Relaxed crystal structures

IrPt2 (Cmcm), relaxed in r2SCAN:
{"group": "Cmcm", "cell": {"a": 3.881, "b": 11.791, "c": 3.912}, "sites": [["Pt", "4c", 0, 0.0822, 0.25], ["Pt", "4c", 0, 0.7493, 0.25], ["Ir", "4c", 0, 0.4204, 0.25]]}

Ni2Rh (Cmcm), relaxed in r2SCAN:
{"group": "Cmcm", "cell": {"a": 3.605, "b": 10.893, "c": 3.624}, "sites": [["Ni", "4c", 0, 0.0841, 0.25], ["Ni", "4c", 0, 0.752, 0.25], ["Rh", "4c", 0, 0.4123, 0.25]]}

CoNi2 (Cmcm), relaxed in r2SCAN:
{"group": "Cmcm", "cell": {"a": 3.552, "b": 10.348, "c": 3.459}, "sites": [["Ni", "4c", 0, 0.0819, 0.25], ["Ni", "4c", 0, 0.7508, 0.25], ["Co", "4c", 0, 0.4182, 0.25]]}

IrPd2 (Cmcm), relaxed in r2SCAN:
{"group": "Cmcm", "cell": {"a": 3.912, "b": 11.599, "c": 3.86}, "sites": [["Pd", "4c", 0, 0.0827, 0.25], ["Pd", "4c", 0, 0.75, 0.25], ["Ir", "4c", 0, 0.4217, 0.25]]}

PdAg (P4/mmm), relaxed in r2SCAN:
{"group": "P4/mmm", "cell": {"a": 2.819, "c": 4.025}, "sites": [["Pd", "1a", 0, 0, 0], ["Ag", "1d", 0.5, 0.5, 0.5]]}

Rh2Ir (Cmcm), relaxed in r2SCAN:
{"group": "Cmcm", "cell": {"a": 3.815, "b": 11.44, "c": 3.811}, "sites": [["Rh", "4c", 0, 0.0814, 0.25], ["Rh", "4c", 0, 0.7518, 0.25], ["Ir", "4c", 0, 0.4167, 0.25]]}
